Relaxed crystal structures

CdIn3Sn2 (P4/mmm), relaxed in r2SCAN:
{"group": "P4/mmm", "cell": {"a": 3.323, "c": 14.193}, "sites": [["Cd", "1a", 0, 0, 0], ["Sn", "2h", 0.5, 0.5, 0.1574], ["In", "2g", 0, 0, 0.3306], ["In", "1d", 0.5, 0.5, 0.5]]}

Au2In3Ga (P-4m2), relaxed in r2SCAN:
{"group": "P-4m2", "cell": {"a": 4.575, "c": 6.467}, "sites": [["Ga", "1a", 0, 0, 0], ["In", "1b", 0.5, 0.5, 0], ["In", "1c", 0.5, 0.5, 0.5], ["In", "1d", 0, 0, 0.5], ["Au", "2g", 0, 0.5, 0.2402]]}

Cu2In3Ga (P-4m2), relaxed in r2SCAN:
{"group": "P-4m2", "cell": {"a": 4.364, "c": 6.189}, "sites": [["Ga", "1a", 0, 0, 0], ["In", "1b", 0.5, 0.5, 0], ["In", "1c", 0.5, 0.5, 0.5], ["In", "1d", 0, 0, 0.5], ["Cu", "2g", 0, 0.5, 0.2381]]}

Cu2In3Ga (P-4m2), relaxed in PBEsol:
{"group": "P-4m2", "cell": {"a": 4.34, "c": 6.165}, "sites": [["Ga", "1a", 0, 0, 0], ["In", "1b", 0.5, 0.5, 0], ["In", "1c", 0.5, 0.5, 0.5], ["In", "1d", 0, 0, 0.5], ["Cu", "2g", 0, 0.5, 0.2384]]}

Cu2In3Sn (P-4m2), relaxed in r2SCAN:
{"group": "P-4m2", "cell": {"a": 4.472, "c": 6.32}, "sites": [["Sn", "1a", 0, 0, 0], ["In", "1b", 0.5, 0.5, 0], ["In", "1c", 0.5, 0.5, 0.5], ["In", "1d", 0, 0, 0.5], ["Cu", "2g", 0, 0.5, 0.249]]}

Cu2In3Ge (P-4m2), relaxed in r2SCAN:
{"group": "P-4m2", "cell": {"a": 4.369, "c": 6.208}, "sites": [["Ge", "1a", 0, 0, 0], ["In", "1b", 0.5, 0.5, 0], ["In", "1c", 0.5, 0.5, 0.5], ["In", "1d", 0, 0, 0.5], ["Cu", "2g", 0, 0.5, 0.2378]]}

Cu2In3Al (P-4m2), relaxed in r2SCAN:
{"group": "P-4m2", "cell": {"a": 4.351, "c": 6.167}, "sites": [["Al", "1a", 0, 0, 0], ["In", "1b", 0.5, 0.5, 0], ["In", "1c", 0.5, 0.5, 0.5], ["In", "1d", 0, 0, 0.5], ["Cu", "2g", 0, 0.5, 0.2358]]}

In3SbTe2 (Immm), relaxed in r2SCAN:
{"group": "Immm", "cell": {"a": 4.364, "b": 6.15, "c": 13.146}, "sites": [["In", "2a", 0, 0, 0], ["In", "4i", 0, 0, 0.3412], ["Sb", "2d", 0.5, 0, 0.5], ["Te", "4j", 0.5, 0, 0.1723]]}

Au2In3Sn (P-4m2), relaxed in r2SCAN:
{"group": "P-4m2", "cell": {"a": 4.662, "c": 6.66}, "sites": [["Sn", "1a", 0, 0, 0], ["In", "1b", 0.5, 0.5, 0], ["In", "1c", 0.5, 0.5, 0.5], ["In", "1d", 0, 0, 0.5], ["Au", "2g", 0, 0.5, 0.2524]]}

Cu2In3Al (R3m), relaxed in r2SCAN:
{"group": "R3m", "cell": {"a": 4.353, "c": 21.356}, "sites": [["Cu", "3a", 0, 0, 0], ["Cu", "3a", 0, 0, 0.4942], ["Al", "3a", 0, 0, 0.1222], ["In", "3a", 0, 0, 0.3738], ["In", "3a", 0, 0, 0.6211], ["In", "3a", 0, 0, 0.8676]]}

Cu2In3Al (P4/nmm), relaxed in r2SCAN:
{"group": "P4/nmm", "origin": 2, "cell": {"a": 4.349, "c": 12.33}, "sites": [["Al", "2a", 0.75, 0.25, 0], ["In", "4f", 0.75, 0.25, 0.2398], ["In", "2b", 0.75, 0.25, 0.5], ["Cu", "2c", 0.25, 0.25, 0.1049], ["Cu", "2c", 0.25, 0.25, 0.63]]}

Cu2In3Al (P4/mmm), relaxed in r2SCAN:
{"group": "P4/mmm", "cell": {"a": 3.075, "c": 11.886}, "sites": [["Al", "1a", 0, 0, 0], ["Cu", "2h", 0.5, 0.5, 0.1133], ["In", "2g", 0, 0, 0.2686], ["In", "1d", 0.5, 0.5, 0.5]]}

Cu2In3Sn (P4/nmm), relaxed in r2SCAN:
{"group": "P4/nmm", "origin": 2, "cell": {"a": 4.478, "c": 12.587}, "sites": [["Sn", "2a", 0.75, 0.25, 0], ["In", "4f", 0.75, 0.25, 0.2518], ["In", "2b", 0.75, 0.25, 0.5], ["Cu", "2c", 0.25, 0.25, 0.1238], ["Cu", "2c", 0.25, 0.25, 0.6254]]}

Cu2In3Sn (Fmm2), relaxed in r2SCAN:
{"group": "Fmm2", "cell": {"a": 9.253, "b": 5.445, "c": 9.397}, "sites": [["Sn", "4a", 0, 0, 0.41], ["In", "4a", 0, 0, 0.0845], ["In", "8d", 0.3361, 0, 0.247], ["Cu", "8b", 0.25, 0.25, -0.0023]]}

Cu2In3Sn (Pn-3m), relaxed in r2SCAN:
{"group": "Pn-3m", "origin": 1, "cell": {"a": 6.324}, "sites": [["Sn", "2a", 0, 0, 0], ["In", "6d", 0, 0.5, 0.5], ["Cu", "4b", 0.25, 0.25, 0.25]]}

Cu2In3Sn (R3m), relaxed in r2SCAN:
{"group": "R3m", "cell": {"a": 4.467, "c": 21.969}, "sites": [["Cu", "3a", 0, 0, 0], ["Cu", "3a", 0, 0, 0.4978], ["Sn", "3a", 0, 0, 0.1237], ["In", "3a", 0, 0, 0.372], ["In", "3a", 0, 0, 0.6238], ["In", "3a", 0, 0, 0.8761]]}
